Relaxed crystal structures

GdMg7 (Im-3m), relaxed in PBE:
{"group": "Im-3m", "cell": {"a": 7.325}, "sites": [["Gd", "2a", 0, 0, 0], ["Mg", "6b", 0, 0.5, 0.5], ["Mg", "8c", 0.25, 0.25, 0.25]]}

GdMg9 (R-3m), relaxed in PBE:
{"group": "R-3m", "cell": {"a": 5.083, "c": 32.354}, "sites": [["Gd", "3a", 0, 0, 0], ["Mg", "6c", 0, 0, 0.1004], ["Mg", "6c", 0, 0, 0.1958], ["Mg", "6c", 0, 0, 0.2914], ["Mg", "6c", 0, 0, 0.396], ["Mg", "3b", 0, 0, 0.5]]}

GdMg6 (R-3m), relaxed in PBE:
{"group": "R-3m", "cell": {"a": 5.148, "c": 22.382}, "sites": [["Gd", "3a", 0, 0, 0], ["Mg", "6c", 0, 0, 0.1426], ["Mg", "6c", 0, 0, 0.279], ["Mg", "6c", 0, 0, 0.4229]]}

GdMg7 (R-3m), relaxed in PBE:
{"group": "R-3m", "cell": {"a": 5.08, "c": 26.033}, "sites": [["Gd", "3a", 0, 0, 0], ["Mg", "6c", 0, 0, 0.1261], ["Mg", "6c", 0, 0, 0.255], ["Mg", "6c", 0, 0, 0.3827], ["Mg", "3b", 0, 0, 0.5]]}

GdMg4 (R-3m), relaxed in PBE:
{"group": "R-3m", "cell": {"a": 5.145, "c": 16.375}, "sites": [["Gd", "3a", 0, 0, 0], ["Mg", "6c", 0, 0, 0.2075], ["Mg", "6c", 0, 0, 0.4074]]}

GdMg8 (P-3m1), relaxed in PBE:
{"group": "P-3m1", "cell": {"a": 5.095, "c": 19.321}, "sites": [["Gd", "2d", "1/3", "2/3", 0.2233], ["Mg", "1a", 0, 0, 0], ["Mg", "2d", "1/3", "2/3", 0.0537], ["Mg", "2d", "1/3", "2/3", 0.8811], ["Mg", "2c", 0, 0, 0.1575], ["Mg", "2d", "1/3", "2/3", 0.7094], ["Mg", "2c", 0, 0, 0.3293], ["Mg", "2d", "1/3", "2/3", 0.3909], ["Mg", "2d", "1/3", "2/3", 0.55], ["Mg", "1b", 0, 0, 0.5]]}

Gd2Mg15 (R-3m), relaxed in PBE:
{"group": "R-3m", "cell": {"a": 5.114, "c": 54.555}, "sites": [["Gd", "6c", 0, 0, 0.2353], ["Mg", "3a", 0, 0, 0], ["Mg", "6c", 0, 0, 0.0606], ["Mg", "6c", 0, 0, 0.1206], ["Mg", "6c", 0, 0, 0.1769], ["Mg", "6c", 0, 0, 0.2947], ["Mg", "6c", 0, 0, 0.351], ["Mg", "6c", 0, 0, 0.4075], ["Mg", "6c", 0, 0, 0.4676]]}
